Relaxed surfaces of SiCrW (I4/mmm)

Miller indices refer to the conventional cell with roughly a = 3.0 Å, c = 18.6 Å. A slab's termination, or an adsorbate's site, needn't be the most stable one. Unless it was free, the lattice is the bulk crystal's, which may come from another functional.

A (001) slab (4 Cr, 4 Si and 4 W atoms), relaxed in PBEsol:
12
Lattice="2.9924 0 0 0 2.9924 0 0 0 31.45" pbc="T T F"
Si 0 0 7.43
Cr 1.496 1.496 8.648
W 0 0 10.101
W 1.496 1.496 11.797
Cr 0 0 13.229
Si 1.496 1.496 14.555
Si 1.496 1.496 16.895
Cr 0 0 18.221
W 1.496 1.496 19.653
W 0 0 21.349
Cr 1.496 1.496 22.802
Si 0 0 24.02
